Relaxed structures: CaAgRhH6

In CaAgRhH6, every Ca atom was replaced by Zn, Sr or Cd. Each began in the structure of CaAgRhH6, and the atoms and the lattice relaxed within its symmetry.

CaAgRhH6 (F-43m), relaxed in MS2 (GPAW):
{"group": "F-43m", "cell": {"a": 6.984}, "sites": [["Ag", "4b", 0, 0, 0.5], ["Ca", "4a", 0, 0, 0], ["H", "24g", 0.0118, 0.25, 0.25], ["Rh", "4c", 0.25, 0.25, 0.25]]}

CaAgRhH6 (F-43m), relaxed in optB88-vdW (CP2K):
{"group": "F-43m", "cell": {"a": 7.048}, "sites": [["Ag", "4b", 0, 0, 0.5], ["Ca", "4a", 0, 0, 0], ["H", "24g", 0.0122, 0.25, 0.25], ["Rh", "4c", 0.25, 0.25, 0.25]]}

ZnAgRhH6 (F-43m), unstable to distortion according to a learned potential, relaxed in PBEsol (our DFT code):
{"group": "F-43m", "cell": {"a": 6.588}, "sites": [["Ag", "4b", 0, 0, 0.5], ["H", "24g", 0.0006, 0.25, 0.75], ["Rh", "4c", 0.25, 0.25, 0.25], ["Zn", "4a", 0, 0, 0]]}

ZnAgRhH6 (F-43m), unstable to distortion according to a learned potential, relaxed in MS2 (GPAW):
{"group": "F-43m", "cell": {"a": 6.626}, "sites": [["Ag", "4b", 0, 0, 0.5], ["H", "24g", 0.0005, 0.25, 0.25], ["Rh", "4c", 0.25, 0.25, 0.25], ["Zn", "4a", 0, 0, 0]]}

ZnAgRhH6 (F-43m), unstable to distortion according to a learned potential, relaxed in optB88-vdW (CP2K):
{"group": "F-43m", "cell": {"a": 6.746}, "sites": [["Ag", "4b", 0, 0, 0.5], ["H", "24g", 0.003, 0.25, 0.25], ["Rh", "4c", 0.25, 0.25, 0.25], ["Zn", "4a", 0, 0, 0]]}

SrAgRhH6 (F-43m), unstable to distortion according to a learned potential, relaxed in PBEsol (our DFT code):
{"group": "F-43m", "cell": {"a": 7.138}, "sites": [["Ag", "4b", 0, 0, 0.5], ["H", "24g", 0.0174, 0.25, 0.25], ["Rh", "4c", 0.25, 0.25, 0.25], ["Sr", "4a", 0, 0, 0]]}

SrAgRhH6 (F-43m), unstable to distortion according to a learned potential, relaxed in MS2 (GPAW):
{"group": "F-43m", "cell": {"a": 7.221}, "sites": [["Ag", "4b", 0, 0, 0.5], ["H", "24g", 0.019, 0.25, 0.25], ["Rh", "4c", 0.25, 0.25, 0.25], ["Sr", "4a", 0, 0, 0]]}

SrAgRhH6 (F-43m), unstable to distortion according to a learned potential, relaxed in optB88-vdW (CP2K):
{"group": "F-43m", "cell": {"a": 7.295}, "sites": [["Ag", "4b", 0, 0, 0.5], ["H", "24g", 0.0197, 0.25, 0.25], ["Rh", "4c", 0.25, 0.25, 0.25], ["Sr", "4a", 0, 0, 0]]}

CdAgRhH6 (F-43m), unstable to distortion according to a learned potential, relaxed in PBEsol (our DFT code):
{"group": "F-43m", "cell": {"a": 6.784}, "sites": [["Ag", "4b", 0, 0, 0.5], ["Cd", "4a", 0, 0, 0], ["H", "24g", 0.0061, 0.25, 0.25], ["Rh", "4c", 0.25, 0.25, 0.25]]}

CdAgRhH6 (F-43m), unstable to distortion according to a learned potential, relaxed in MS2 (GPAW):
{"group": "F-43m", "cell": {"a": 6.823}, "sites": [["Ag", "4b", 0, 0, 0.5], ["Cd", "4a", 0, 0, 0], ["H", "24g", 0.0069, 0.25, 0.25], ["Rh", "4c", 0.25, 0.25, 0.25]]}

CdAgRhH6 (F-43m), unstable to distortion according to a learned potential, relaxed in optB88-vdW (CP2K):
{"group": "F-43m", "cell": {"a": 6.948}, "sites": [["Ag", "4b", 0, 0, 0.5], ["Cd", "4a", 0, 0, 0], ["H", "24g", 0.0095, 0.25, 0.25], ["Rh", "4c", 0.25, 0.25, 0.25]]}

SrAgRhH6 (F-43m), held on the lattice of CaAgRhH6, relaxed in r2SCAN (our DFT code):
{"group": "F-43m", "cell": {"a": 7.011}, "sites": [["Ag", "4b", 0, 0, 0.5], ["H", "24g", 0.0147, 0.25, 0.25], ["Rh", "4c", 0.25, 0.25, 0.25], ["Sr", "4a", 0, 0, 0]]}

SrAgRhH6 (F-43m), held on the lattice of CaAgRhH6, relaxed in PBEsol (our DFT code):
{"group": "F-43m", "cell": {"a": 6.905}, "sites": [["Ag", "4b", 0, 0, 0.5], ["H", "24g", 0.0102, 0.25, 0.25], ["Rh", "4c", 0.25, 0.25, 0.25], ["Sr", "4a", 0, 0, 0]]}

SrAgRhH6 (F-43m), held on the lattice of CaAgRhH6, relaxed in MS2 (GPAW):
{"group": "F-43m", "cell": {"a": 6.984}, "sites": [["Ag", "4b", 0, 0, 0.5], ["H", "24g", 0.0122, 0.25, 0.25], ["Rh", "4c", 0.25, 0.25, 0.25], ["Sr", "4a", 0, 0, 0]]}

SrAgRhH6 (F-43m), held on the lattice of CaAgRhH6, relaxed in optB88-vdW (CP2K):
{"group": "F-43m", "cell": {"a": 7.049}, "sites": [["Ag", "4b", 0, 0, 0.5], ["H", "24g", 0.0126, 0.25, 0.25], ["Rh", "4c", 0.25, 0.25, 0.25], ["Sr", "4a", 0, 0, 0]]}
